Relaxed point defects in AlIn4N5 (I-4)

Each is one defect in a periodic cell, named by the atoms that it adds and removes. Nearby atoms may have rearranged, and its site needn't be the most stable one. Unless it was free, the lattice is the bulk crystal's, which may come from another functional.

One N vacancy (Al8In32N39), relaxed in r2SCAN:
79
Lattice="-7.6822 7.6822 0 7.6822 0 9.7506 15.3644 15.3644 19.5012" pbc="T T T"
In -5.42 8.471 2.441
In 1.529 3.078 4.861
Al -0.013 7.675 4.87
In -3.068 9.27 4.875
N -0.678 6.254 5.955
N 2.414 4.518 6.214
N -2.441 10.849 6.217
Al 3.836 3.837 7.308
In 0.788 5.422 7.332
In 2.262 8.471 7.311
In -0.793 9.941 7.297
N 4.511 5.248 8.392
N 0 11.523 8.515
N 6.28 0.676 8.653
N 1.407 7.012 8.672
In 6.101 4.629 9.731
In 1.581 10.735 9.731
In 3.052 6.103 9.753
Al 7.686 7.677 9.756
In 4.63 9.262 9.753
N 8.359 1.427 10.85
N 7.005 6.255 10.85
N 3.841 7.682 10.977
N 5.232 10.845 11.109
N 2.413 12.202 11.109
In 8.445 5.37 12.203
In 5.42 6.893 12.191
In 6.886 9.947 12.19
Al 3.834 11.537 12.194
In 2.253 16.138 12.189
N 3.12 10.143 13.285
N 4.523 12.945 13.274
N 7.682 11.523 13.407
N 9.062 6.961 13.529
N 6.26 8.365 13.54
In 10.734 6.103 14.623
In 9.259 10.727 14.624
In 6.105 12.319 14.624
In 4.63 16.943 14.623
N 8.361 9.073 15.705
N 7.003 13.974 15.705
N 11.523 7.682 15.838
N 10.124 12.198 15.967
N 5.268 18.529 15.964
In 8.475 13.105 17.047
In 13.103 6.893 17.061
Al 11.529 11.527 17.059
In 9.95 16.163 17.066
In 6.894 17.624 17.083
N 10.853 10.116 18.143
N 12.199 12.925 18.161
N 7.682 19.205 18.3
N 13.957 8.352 18.422
N 9.084 14.688 18.404
In 13.782 12.316 19.518
In 10.724 13.791 19.499
Al 15.361 15.37 19.506
In 12.322 16.938 19.499
In 9.264 18.413 19.518
N 16.039 9.082 20.597
N 14.69 13.965 20.597
N 11.523 15.364 20.721
N 12.952 18.527 20.859
N 10.132 19.884 20.86
In 16.16 13.1 21.94
In 13.111 14.591 21.939
Al 11.531 19.192 21.944
In 14.601 17.676 21.953
N 10.841 17.784 23.025
N 12.245 20.585 23.036
N 16.786 14.682 23.291
N 13.984 16.086 23.28
In 18.432 13.777 24.376
Al 15.378 15.372 24.371
In 13.835 19.969 24.362
N 16.043 16.793 25.456
N 19.205 15.364 25.594
In 20.779 14.566 26.817
N 18.529 17.803 27.912
